Relaxed structures from a DFT study of Ru(CH3NC(CH3)NCH2) adsorbed on Ru(10-15)

They can include metastable forms and reference structures, such as a clean host or a free molecule. Learned potentials proposed many of the starting structures, and made any amorphous part.

A slab (C4H8N2Ru81), relaxed in rev-vdW-DF2 with the first 40 atoms held:
95
Lattice="12.5651 0 0 -1.1695 10.7792 0 0 0 25" pbc="T T F"
Ru 6.883 0.747 6
Ru 6.591 3.442 6
Ru 6.299 6.136 6
Ru 6.006 8.831 6
Ru 0.308 0.034 6.134
Ru 0.016 2.728 6.134
Ru -0.276 5.423 6.134
Ru -0.569 8.118 6.134
Ru 4.544 1.856 6.803
Ru 4.252 4.551 6.803
Ru 3.96 7.246 6.803
Ru 3.667 9.941 6.803
Ru 10.535 1.143 6.937
Ru 10.242 3.838 6.937
Ru 9.95 6.533 6.937
Ru 9.657 9.227 6.937
Ru 2.498 0.271 7.607
Ru 2.205 2.966 7.607
Ru 1.913 5.661 7.607
Ru 1.621 8.355 7.607
Ru 8.196 2.252 7.741
Ru 7.903 4.947 7.741
Ru 7.611 7.642 7.741
Ru 7.318 10.337 7.741
Ru 0.159 1.381 8.411
Ru -0.134 4.075 8.411
Ru -0.426 6.77 8.411
Ru -0.718 9.465 8.411
Ru 6.149 0.667 8.544
Ru 5.857 3.362 8.544
Ru 5.564 6.057 8.544
Ru 5.272 8.752 8.544
Ru 10.385 2.49 9.214
Ru 10.092 5.185 9.214
Ru 9.8 7.88 9.214
Ru 9.508 10.574 9.214
Ru 3.81 1.777 9.348
Ru 3.518 4.471 9.348
Ru 3.225 7.166 9.348
Ru 2.933 9.861 9.348
Ru 8.333 0.905 10.004
Ru 8.046 3.594 10.018
Ru 7.761 6.296 10.003
Ru 7.472 8.991 10.006
Ru 1.761 0.187 10.108
Ru 1.469 2.884 10.121
Ru 1.18 5.58 10.121
Ru 0.894 8.277 10.112
Ru 6.02 2.014 10.789
Ru 5.714 4.707 10.794
Ru 5.411 7.404 10.792
Ru 5.119 10.099 10.795
Ru 11.974 1.298 10.931
Ru 11.694 3.99 10.931
Ru 11.387 6.695 10.924
Ru 11.086 9.384 10.945
Ru 3.91 0.401 11.627
Ru 3.624 3.131 11.605
Ru 3.331 5.797 11.675
Ru 9.046 7.797 11.73
Ru 3.055 8.507 11.65
Ru 8.747 10.5 11.733
Ru 9.639 2.364 11.777
Ru 9.33 5.154 11.756
Ru 1.61 1.51 12.326
Ru 1.284 4.223 12.333
Ru 1.009 6.948 12.331
Ru 0.689 9.615 12.327
Ru 7.541 0.803 12.478
Ru 6.963 6.257 12.454
Ru 6.665 8.908 12.467
Ru 7.29 3.505 12.653
Ru 11.828 2.652 13.115
Ru 11.554 5.328 13.089
Ru 11.325 8.028 13.087
Ru 11.03 10.763 13.087
Ru 5.238 1.862 13.231
Ru 4.728 7.329 13.22
Ru 4.431 10.008 13.223
Ru 5.021 4.674 13.294
Ru 9.69 3.858 13.842
N 6.708 3.922 14.643
C 5.476 3.256 14.887
H 5.652 2.101 15.064
N 8.71 4.699 15.444
C 7.4 4.634 15.587
H 4.873 3.578 15.751
H 10.552 5.297 16.236
H 9.333 6.591 16.162
C 9.488 5.519 16.375
H 5.599 5.334 16.542
C 6.68 5.312 16.716
H 7.024 6.353 16.803
H 9.219 5.314 17.423
H 6.877 4.813 17.679

A slab (C4H8N2Ru81), relaxed in rev-vdW-DF2 with the first 40 atoms held:
95
Lattice="12.5651 0 0 -1.1695 10.7792 0 0 0 25" pbc="T T F"
Ru 6.883 0.747 6
Ru 6.591 3.442 6
Ru 6.299 6.136 6
Ru 6.006 8.831 6
Ru 0.308 0.034 6.134
Ru 0.016 2.728 6.134
Ru -0.276 5.423 6.134
Ru -0.569 8.118 6.134
Ru 4.544 1.856 6.803
Ru 4.252 4.551 6.803
Ru 3.96 7.246 6.803
Ru 3.667 9.941 6.803
Ru 10.535 1.143 6.937
Ru 10.242 3.838 6.937
Ru 9.95 6.533 6.937
Ru 9.657 9.227 6.937
Ru 2.498 0.271 7.607
Ru 2.205 2.966 7.607
Ru 1.913 5.661 7.607
Ru 1.621 8.355 7.607
Ru 8.196 2.252 7.741
Ru 7.903 4.947 7.741
Ru 7.611 7.642 7.741
Ru 7.318 10.337 7.741
Ru 0.159 1.381 8.411
Ru -0.134 4.075 8.411
Ru -0.426 6.77 8.411
Ru -0.718 9.465 8.411
Ru 6.149 0.667 8.544
Ru 5.857 3.362 8.544
Ru 5.564 6.057 8.544
Ru 5.272 8.752 8.544
Ru 10.385 2.49 9.214
Ru 10.092 5.185 9.214
Ru 9.8 7.88 9.214
Ru 9.508 10.574 9.214
Ru 3.81 1.777 9.348
Ru 3.518 4.471 9.348
Ru 3.225 7.166 9.348
Ru 2.933 9.861 9.348
Ru 8.351 0.905 10.011
Ru 8.053 3.593 10.011
Ru 7.756 6.294 10.002
Ru 7.46 8.994 9.995
Ru 1.76 0.191 10.113
Ru 1.48 2.884 10.118
Ru 1.182 5.579 10.127
Ru 0.892 8.273 10.126
Ru 5.999 2.011 10.79
Ru 5.708 4.71 10.789
Ru 5.408 7.409 10.79
Ru 5.116 10.108 10.798
Ru 11.961 1.296 10.947
Ru 11.683 3.991 10.931
Ru 11.397 6.693 10.932
Ru 11.101 9.379 10.931
Ru 3.902 0.409 11.622
Ru 3.631 3.118 11.637
Ru 9.631 2.407 11.733
Ru 3.331 5.817 11.662
Ru 3.057 8.508 11.658
Ru 8.745 10.481 11.743
Ru 9.353 5.035 11.752
Ru 9.053 7.848 11.754
Ru 1.566 1.53 12.327
Ru 1.303 4.203 12.332
Ru 0.986 6.921 12.338
Ru 0.715 9.639 12.332
Ru 7.571 0.8 12.461
Ru 7.26 3.542 12.538
Ru 6.982 6.25 12.478
Ru 6.662 8.929 12.473
Ru 11.9 2.665 13.093
Ru 11.527 5.362 13.1
Ru 11.23 8.019 13.11
Ru 11.027 10.717 13.089
Ru 5.292 1.94 13.235
Ru 5.051 4.647 13.247
Ru 4.741 7.344 13.225
Ru 4.44 10.019 13.229
Ru 9.302 6.367 13.813
N 6.743 3.929 14.602
C 6.17 2.638 15.009
N 8.049 5.773 15.312
H 6.951 1.972 15.414
C 7.17 4.811 15.562
H 5.331 2.722 15.727
H 9.058 7.523 15.896
C 8.326 6.806 16.319
H 7.422 7.387 16.564
H 5.519 4.482 16.901
C 6.606 4.632 16.947
H 8.776 6.388 17.232
H 7.039 3.731 17.41
H 6.81 5.485 17.598

A slab (C4H8N2Ru81), relaxed in rev-vdW-DF2 with the first 40 atoms held:
95
Lattice="12.5651 0 0 -1.1695 10.7792 0 0 0 25" pbc="T T F"
Ru 6.883 0.747 6
Ru 6.591 3.442 6
Ru 6.299 6.136 6
Ru 6.006 8.831 6
Ru 0.308 0.034 6.134
Ru 0.016 2.728 6.134
Ru -0.276 5.423 6.134
Ru -0.569 8.118 6.134
Ru 4.544 1.856 6.803
Ru 4.252 4.551 6.803
Ru 3.96 7.246 6.803
Ru 3.667 9.941 6.803
Ru 10.535 1.143 6.937
Ru 10.242 3.838 6.937
Ru 9.95 6.533 6.937
Ru 9.657 9.227 6.937
Ru 2.498 0.271 7.607
Ru 2.205 2.966 7.607
Ru 1.913 5.661 7.607
Ru 1.621 8.355 7.607
Ru 8.196 2.252 7.741
Ru 7.903 4.947 7.741
Ru 7.611 7.642 7.741
Ru 7.318 10.337 7.741
Ru 0.159 1.381 8.411
Ru -0.134 4.075 8.411
Ru -0.426 6.77 8.411
Ru -0.718 9.465 8.411
Ru 6.149 0.667 8.544
Ru 5.857 3.362 8.544
Ru 5.564 6.057 8.544
Ru 5.272 8.752 8.544
Ru 10.385 2.49 9.214
Ru 10.092 5.185 9.214
Ru 9.8 7.88 9.214
Ru 9.508 10.574 9.214
Ru 3.81 1.777 9.348
Ru 3.518 4.471 9.348
Ru 3.225 7.166 9.348
Ru 2.933 9.861 9.348
Ru 8.348 0.91 10.007
Ru 8.058 3.602 10.015
Ru 7.755 6.295 10.01
Ru 7.455 9.003 10.005
Ru 1.771 0.195 10.116
Ru 1.477 2.88 10.112
Ru 1.177 5.583 10.126
Ru 0.884 8.269 10.129
Ru 5.999 2.011 10.804
Ru 5.71 4.714 10.794
Ru 5.416 7.403 10.793
Ru 5.122 10.108 10.802
Ru 11.961 1.282 10.928
Ru 11.689 3.999 10.943
Ru 11.394 6.694 10.935
Ru 11.102 9.372 10.938
Ru 3.926 0.425 11.647
Ru 3.637 3.119 11.646
Ru 3.339 5.821 11.646
Ru 3.043 8.502 11.649
Ru 9.65 2.416 11.726
Ru 9.045 7.891 11.71
Ru 8.752 10.498 11.74
Ru 9.368 5.042 11.751
Ru 1.563 1.531 12.331
Ru 1.326 4.211 12.316
Ru 0.981 6.918 12.347
Ru 0.72 9.636 12.329
Ru 7.554 0.823 12.474
Ru 7.247 3.504 12.484
Ru 6.959 6.217 12.542
Ru 6.662 8.913 12.479
Ru 11.974 2.697 13.146
Ru 11.227 8.029 13.107
Ru 11.025 10.697 13.092
Ru 5.316 1.938 13.237
Ru 5.03 4.64 13.233
Ru 11.538 5.307 13.175
Ru 4.732 7.331 13.236
Ru 4.436 10.028 13.234
Ru 9.201 6.463 13.766
N 11.33 4.648 15.103
C 11.837 3.308 15.178
H 0.32 3.258 15.517
H 11.19 2.618 15.743
N 9.689 6.156 15.679
C 10.515 5.157 16.03
H 8.327 7.655 16.183
C 8.941 6.898 16.689
H 8.264 6.242 17.261
C 10.51 4.619 17.433
H 9.616 7.418 17.39
H 9.59 4.044 17.63
H 11.372 3.965 17.604
H 10.543 5.441 18.161
